Relaxed structures: I4/mmm Pt2Si(100) on P21/c TaON(111)

2 cells of Pt2Si(100) on 1 of TaON(111), with [01-1] along [1-10]; the film is strained by +1.2% and −2.2% in the plane and +0.8% along its normal. The learned potential PET-MAD placed the film on the substrate, for up to three pairs of terminations. DFT then relaxed up to 6 Å on each side of the interface, with the rest of the substrate held and the rest of the film rigid, and the same atoms of each slab alone.

The interface (28 N, 28 O, 24 Pt, 12 Si and 28 Ta atoms), relaxed in r2SCAN+rVV10:
120
Lattice="7.0629 0 0 -2.9811 6.5724 0 0 0 43.2" pbc="T T F"
O 5.91 1.252 6.604
N 3.018 1.913 6.805
O -1.968 6.114 6.932
N 1.325 5.186 7.026
Ta 2.74 0.034 7.519
Ta 3.065 6.147 7.554
Ta 4.819 2.42 7.782
Ta 1.749 3.251 7.756
N 3.544 4.091 8.097
O -0.311 3.184 8.169
N 4.56 0.675 8.643
O 1.756 1.409 8.828
O -0.534 5.623 9.265
N 3.713 6.269 9.486
O 1.592 3.898 9.707
N 4.868 2.898 9.878
Ta -0.428 3.874 10.245
Ta 3.491 4.359 10.226
Ta 1.394 0.411 10.532
Ta 5.268 0.871 10.536
N -0.013 1.858 10.879
O 3.285 0.847 11.062
N -1.863 5.051 11.287
O 2.423 5.738 11.545
O 3.019 3.359 11.975
N 0.247 4.057 12.214
O 5.137 1.705 12.48
N 1.363 0.686 12.636
Ta 3.158 1.655 13.029
Ta -0.031 2.146 12.981
Ta -1.202 5.234 13.226
Ta 1.988 4.742 13.274
N 0.593 6.202 13.62
O 3.882 5.183 13.775
N 1.71 2.832 14.041
O -1.063 3.529 14.28
O -0.46 1.133 14.716
N 3.831 1.831 14.956
O -1.323 6.051 15.221
N 1.966 5.033 15.377
Ta 0.572 6.493 15.722
Ta 3.761 6.001 15.77
Ta 5.572 2.516 16.015
Ta 2.382 3.008 15.967
N 4.178 3.976 16.361
O 0.404 2.958 16.516
N 5.294 0.606 16.782
O 2.521 1.304 17.021
O 0.144 5.479 17.457
N -2.629 6.177 17.697
O 2.261 3.826 17.962
N 5.55 2.807 18.118
Ta 0.282 3.775 18.511
Ta 4.156 4.267 18.463
Ta 5.966 0.782 18.708
Ta 2.093 0.29 18.756
N 0.699 1.75 19.102
O 3.988 0.732 19.257
N -1.166 4.952 19.523
O 3.124 5.65 19.762
O 3.735 3.26 20.197
N 0.956 3.955 20.433
O 5.846 1.588 20.698
N 2.072 0.575 20.857
Ta 3.857 1.552 21.234
Ta 0.682 2.026 21.194
Ta 2.682 4.653 21.511
Ta -0.497 5.134 21.451
N 1.275 6.099 21.855
O 4.584 5.071 22.031
N 2.425 2.738 22.259
O -0.349 3.392 22.453
O 0.261 0.976 22.922
N 4.546 1.711 23.157
O -0.615 5.861 23.504
N 2.646 4.963 23.621
Ta 1.228 6.441 23.986
Ta -0.804 2.415 24.131
Ta -2.618 5.87 24.052
Ta 3.125 2.91 24.189
N 4.941 3.878 24.518
O 1.1 2.807 24.735
N 6.01 0.599 25.04
O 3.056 1.193 25.129
Pt -1.227 3.818 26.393
Pt 1.532 0.448 26.549
Si 1.067 3.003 26.499
Pt 0.953 5.499 26.729
Si 3.196 6.545 26.671
Pt 3.194 4.09 26.77
Si 4.722 3.085 28.53
Pt 5.022 0.71 28.614
Pt 2.396 2.249 28.612
Pt -2.532 5.617 28.639
Si -0.225 6.425 28.696
Pt -0.079 3.963 28.777
Si 1.232 3.097 30.632
Pt 3.532 3.922 30.591
Si 3.275 6.4 30.61
Pt 1.47 0.651 30.658
Pt 5.975 2.271 30.661
Pt 1.009 5.575 30.675
Pt 5.009 0.635 32.629
Pt 2.454 2.292 32.629
Si 4.753 3.107 32.636
Pt -0.013 3.922 32.629
Pt 4.495 5.578 32.629
Si -0.269 6.393 32.636
Pt 1.454 0.649 34.582
Pt 6.012 2.279 34.582
Pt 3.495 3.935 34.582
Pt 0.99 5.565 34.582
Si 1.224 3.106 34.713
Si 3.264 6.392 34.713
Pt 2.541 2.232 36.549
Pt -2.481 5.518 36.549
Pt 4.937 0.689 36.554
Si 4.758 3.106 36.604
Pt -0.085 3.975 36.554
Si -0.263 6.393 36.604

The slab of P21/c TaON(111) alone (28 N, 28 O and 28 Ta atoms), relaxed in r2SCAN+rVV10:
84
Lattice="7.0629 0 0 -2.9811 6.5724 0 0 0 32" pbc="T T F"
O 5.91 1.252 6.733
N 3.018 1.913 6.934
O -1.968 6.114 7.061
N 1.325 5.186 7.155
Ta 2.74 0.034 7.648
Ta 3.065 6.147 7.683
Ta 4.819 2.42 7.911
Ta 1.749 3.251 7.885
N 3.544 4.091 8.226
O -0.311 3.184 8.298
N 4.56 0.675 8.772
O 1.756 1.409 8.957
O -0.534 5.623 9.394
N 3.713 6.269 9.615
O 1.592 3.898 9.836
N 4.868 2.898 10.007
Ta -0.428 3.874 10.374
Ta 3.491 4.359 10.355
Ta 1.394 0.411 10.661
Ta 5.268 0.871 10.665
N -0.013 1.858 11.008
O 3.285 0.847 11.191
N -1.863 5.051 11.416
O 2.423 5.738 11.674
O 3.019 3.359 12.104
N 0.247 4.057 12.343
O 5.137 1.705 12.609
N 1.363 0.686 12.765
Ta -0.031 2.146 13.11
Ta 3.158 1.655 13.158
Ta 1.988 4.742 13.403
Ta -1.202 5.234 13.355
N 0.593 6.202 13.748
O 3.882 5.183 13.904
N 1.71 2.832 14.17
O -1.063 3.529 14.409
O -0.46 1.133 14.845
N 3.831 1.831 15.084
O -1.323 6.051 15.35
N 1.966 5.033 15.506
Ta 3.761 6.001 15.899
Ta 0.572 6.493 15.851
Ta 5.572 2.516 16.144
Ta 2.382 3.008 16.096
N 4.178 3.976 16.49
O 0.404 2.958 16.645
N 5.294 0.606 16.911
O 2.521 1.304 17.15
O 0.144 5.479 17.586
N -2.629 6.177 17.826
O 2.261 3.826 18.091
N 5.55 2.807 18.247
Ta 0.282 3.775 18.64
Ta 4.156 4.267 18.592
Ta 5.966 0.782 18.837
Ta 2.093 0.29 18.885
N 0.699 1.75 19.231
O 3.988 0.732 19.386
N -1.166 4.952 19.652
O 3.124 5.65 19.891
O 3.722 3.269 20.32
N 0.95 3.965 20.574
O 5.841 1.597 20.808
N 2.073 0.575 20.983
Ta 3.859 1.563 21.335
Ta 0.671 2.027 21.33
Ta 2.65 4.643 21.631
Ta -0.492 5.142 21.61
N 1.284 6.115 21.986
O 4.561 5.102 22.151
N 2.437 2.726 22.378
O -0.38 3.398 22.597
O 0.277 1.021 23.018
N 4.569 1.759 23.235
O -0.606 5.849 23.694
N 2.6 4.911 23.757
Ta 4.303 0.009 24.079
Ta 4.392 5.759 24.104
Ta -0.669 2.4 24.342
Ta 3.093 2.848 24.312
N 4.83 3.819 24.827
O 1.058 2.888 24.908
N 6.127 0.509 25.078
O 3.24 1.187 25.288

The strained slab of I4/mmm Pt2Si(100) alone (24 Pt and 12 Si atoms), relaxed in r2SCAN+rVV10:
36
Lattice="7.0629 0 0 -2.9811 6.5724 0 0 0 23.04" pbc="T T F"
Si 1.185 3.082 6.5
Si 3.226 6.368 6.5
Pt 1.342 0.683 6.597
Pt 6.05 2.195 6.596
Pt 3.383 3.97 6.597
Pt 1.028 5.481 6.596
Si 4.716 3.082 8.444
Si -0.306 6.369 8.444
Pt 4.948 0.622 8.557
Pt 2.443 2.256 8.557
Pt -0.074 3.908 8.557
Pt 4.484 5.542 8.557
Pt 1.439 0.613 10.517
Pt 5.952 2.265 10.517
Si 1.184 3.082 10.516
Pt 3.48 3.9 10.517
Pt 0.93 5.551 10.517
Si 3.225 6.369 10.516
Pt 4.972 0.611 12.505
Pt 2.417 2.268 12.505
Si 4.717 3.083 12.512
Pt -0.05 3.898 12.505
Pt 4.458 5.554 12.505
Si -0.305 6.369 12.512
Pt 1.417 0.625 14.458
Pt 5.975 2.255 14.459
Pt 3.458 3.911 14.458
Pt 0.953 5.541 14.459
Si 1.187 3.082 14.59
Si 3.228 6.368 14.59
Pt 4.9 0.665 16.43
Pt 2.504 2.208 16.425
Pt -0.122 3.951 16.43
Pt 4.545 5.494 16.425
Si 4.722 3.082 16.48
Si -0.3 6.369 16.48
